Relaxed structures from a DFT study of CH3 adsorbed on Al/Ni-terminated NiAl(110) precovered with 8.5 CO per nm²

They can include metastable forms and reference structures, such as a clean host or a free molecule. Learned potentials proposed many of the starting structures, and made any amorphous part.

A slab (Al32C9H3Ni32O8), relaxed in rev-vdW-DF2 with the first 32 atoms held:
84
Lattice="9.9787 0 0 -3.3262 9.408 0 0 0 22.5" pbc="T T F"
Ni 0 0 6
Al 2.495 0 6
Ni 4.989 0 6
Al 7.484 0 6
Al -0.832 2.352 6
Ni 1.663 2.352 6
Al 4.158 2.352 6
Ni 6.652 2.352 6
Ni -1.663 4.704 6
Al 0.832 4.704 6
Ni 3.326 4.704 6
Al 5.821 4.704 6
Al -2.495 7.056 6
Ni 0 7.056 6
Al 2.495 7.056 6
Ni 4.989 7.056 6
Al 0.832 1.176 8.037
Ni 3.326 1.176 8.037
Al 5.821 1.176 8.037
Ni 8.316 1.176 8.037
Ni 0 3.528 8.037
Al 2.495 3.528 8.037
Ni 4.989 3.528 8.037
Al 7.484 3.528 8.037
Al -0.832 5.88 8.037
Ni 1.663 5.88 8.037
Al 4.158 5.88 8.037
Ni 6.653 5.88 8.037
Ni -1.663 8.232 8.037
Al 0.832 8.232 8.037
Ni 3.326 8.232 8.037
Al 5.821 8.232 8.037
Ni 6.664 2.341 10.036
Ni 8.305 4.713 10.034
Ni -0.014 7.063 10.036
Ni 1.675 9.401 10.034
Al 2.477 0.006 10.058
Al -0.82 2.337 10.058
Ni 1.65 2.333 10.08
Al 4.146 2.362 10.06
Al 0.844 4.696 10.06
Ni 3.345 4.73 10.089
Al 5.81 4.717 10.061
Al 2.511 7.05 10.061
Al 7.478 7.058 10.082
Al 4.161 9.403 10.082
Ni 5.031 7.114 10.177
Ni 6.603 9.338 10.196
Al 5.756 1.218 12.006
Al 2.494 3.528 12.039
Al 7.481 3.532 11.988
Al -0.77 5.833 12.006
Al 0.836 8.231 11.988
Al 0.803 1.136 12.07
Ni 8.237 1.232 12.13
Ni 6.715 5.837 12.144
Al 4.191 5.928 12.088
Ni -1.585 8.177 12.13
Ni 3.264 8.277 12.144
Ni 3.279 1.195 12.19
Ni 0.033 3.49 12.19
Ni 4.951 3.562 12.19
Ni 1.707 5.856 12.19
Al 5.826 8.24 12.675
C 7.88 1.523 13.846
C 7.074 5.51 13.85
C -1.191 7.939 13.847
C 2.837 8.506 13.85
C 3.151 1.25 13.957
C 0.127 3.387 13.957
C 4.855 3.648 13.958
C 1.82 5.793 13.958
C 5.942 8.404 14.694
O 7.632 1.732 14.957
O 7.321 5.282 14.958
O -0.911 7.774 14.957
O 2.539 8.662 14.958
H 6.558 9.276 14.968
O 3.061 1.284 15.107
O 0.188 3.315 15.107
O 4.79 3.706 15.109
O 1.896 5.751 15.109
H 6.402 7.527 15.162
H 4.961 8.543 15.162

A slab (Al32C9H3Ni32O8), relaxed in rev-vdW-DF2 with the first 32 atoms held:
84
Lattice="9.9787 0 0 -3.3262 9.408 0 0 0 22.5" pbc="T T F"
Ni 0 0 6
Al 2.495 0 6
Ni 4.989 0 6
Al 7.484 0 6
Al -0.832 2.352 6
Ni 1.663 2.352 6
Al 4.158 2.352 6
Ni 6.652 2.352 6
Ni -1.663 4.704 6
Al 0.832 4.704 6
Ni 3.326 4.704 6
Al 5.821 4.704 6
Al -2.495 7.056 6
Ni 0 7.056 6
Al 2.495 7.056 6
Ni 4.989 7.056 6
Al 0.832 1.176 8.037
Ni 3.326 1.176 8.037
Al 5.821 1.176 8.037
Ni 8.316 1.176 8.037
Ni 0 3.528 8.037
Al 2.495 3.528 8.037
Ni 4.989 3.528 8.037
Al 7.484 3.528 8.037
Al -0.832 5.88 8.037
Ni 1.663 5.88 8.037
Al 4.158 5.88 8.037
Ni 6.653 5.88 8.037
Ni -1.663 8.232 8.037
Al 0.832 8.232 8.037
Ni 3.326 8.232 8.037
Al 5.821 8.232 8.037
Ni 0.036 7.04 10.043
Al 7.481 0.007 10.086
Ni 1.645 2.309 10.064
Al 4.154 2.345 10.059
Ni 6.655 2.338 10.07
Al 9.143 2.352 10.074
Ni -1.649 4.724 10.08
Al 0.842 4.684 10.056
Ni 3.336 4.714 10.081
Al 5.824 4.702 10.058
Al -2.473 7.053 10.068
Al 2.521 7.053 10.058
Ni 5.031 7.095 10.111
Al -0.824 9.398 10.061
Ni 1.665 9.377 10.083
Ni 6.645 9.378 10.101
Al 5.75 1.183 12.044
Al 2.493 3.483 12.022
Al 7.473 3.561 12.027
Ni -1.627 8.211 12.033
Al 0.783 1.162 12.068
Ni 1.79 5.799 12.097
Al -0.766 5.923 12.081
Al 4.218 5.894 12.05
Al 0.79 8.186 12.093
Ni 3.267 1.171 12.179
Ni 8.212 1.259 12.187
Ni 4.967 3.529 12.193
Ni -0.004 3.56 12.203
Ni 6.698 5.875 12.155
Ni 3.261 8.248 12.184
Al 5.819 8.261 12.186
C 2.031 5.648 13.845
C 3.052 1.151 13.931
C 7.88 1.518 13.91
C 6.876 5.737 13.907
C -0.547 7.509 13.86
C 3.117 8.349 13.944
C 0.03 3.516 13.971
C 4.91 3.517 13.963
C 6.126 8.515 14.155
H -0.582 6.489 14.291
H 0.392 7.917 14.291
H -1.349 8.074 14.354
O 7.674 1.685 15.037
O 2.177 5.558 14.99
O 2.896 1.119 15.078
O 0.055 3.495 15.126
O 4.865 3.502 15.117
O 7.017 5.643 15.052
O 2.994 8.415 15.093
O 6.364 8.669 15.269

A slab (Al32C8Ni32O8), relaxed in rev-vdW-DF2 with the first 32 atoms held:
80
Lattice="9.9787 0 0 -3.3262 9.408 0 0 0 22.5" pbc="T T F"
Ni 0 0 6
Al 2.495 0 6
Ni 4.989 0 6
Al 7.484 0 6
Al -0.832 2.352 6
Ni 1.663 2.352 6
Al 4.158 2.352 6
Ni 6.652 2.352 6
Ni -1.663 4.704 6
Al 0.832 4.704 6
Ni 3.326 4.704 6
Al 5.821 4.704 6
Al -2.495 7.056 6
Ni 0 7.056 6
Al 2.495 7.056 6
Ni 4.989 7.056 6
Al 0.832 1.176 8.037
Ni 3.326 1.176 8.037
Al 5.821 1.176 8.037
Ni 8.316 1.176 8.037
Ni 0 3.528 8.037
Al 2.495 3.528 8.037
Ni 4.989 3.528 8.037
Al 7.484 3.528 8.037
Al -0.832 5.88 8.037
Ni 1.663 5.88 8.037
Al 4.158 5.88 8.037
Ni 6.653 5.88 8.037
Ni -1.663 8.232 8.037
Al 0.832 8.232 8.037
Ni 3.326 8.232 8.037
Al 5.821 8.232 8.037
Ni 1.664 2.353 10.029
Ni 6.653 2.352 10.03
Ni 0 7.056 10.03
Ni 4.988 7.054 10.031
Ni 0 0 10.085
Al 2.495 0 10.083
Ni 4.989 0 10.083
Al 7.484 -0.001 10.082
Al -0.831 2.352 10.083
Al 4.158 2.352 10.084
Ni -1.663 4.704 10.083
Al 0.832 4.704 10.084
Ni 3.326 4.703 10.083
Al 5.821 4.703 10.083
Al -2.495 7.056 10.082
Al 2.494 7.055 10.083
Al 0.855 1.209 12.057
Al 5.844 1.206 12.058
Al 2.473 3.498 12.059
Al 7.463 3.496 12.058
Al -0.811 5.912 12.058
Al 4.178 5.909 12.059
Al 0.809 8.201 12.058
Al 5.799 8.2 12.057
Ni 3.366 1.148 12.215
Ni 8.357 1.147 12.213
Ni -0.039 3.557 12.215
Ni 4.952 3.554 12.217
Ni 1.7 5.853 12.217
Ni 6.69 5.852 12.214
Ni -1.704 8.261 12.213
Ni 3.288 8.258 12.214
C 3.522 1.034 13.976
C 8.519 1.032 13.973
C -0.199 3.666 13.976
C 4.801 3.66 13.978
C 1.852 5.746 13.978
C 6.848 5.743 13.974
C -1.867 8.375 13.973
C 3.134 8.37 13.974
O 3.627 0.958 15.123
O 8.627 0.955 15.12
O -0.305 3.739 15.123
O 4.7 3.731 15.125
O 1.953 5.675 15.125
O 6.95 5.671 15.122
O 3.032 8.443 15.122
O -1.975 8.451 15.12
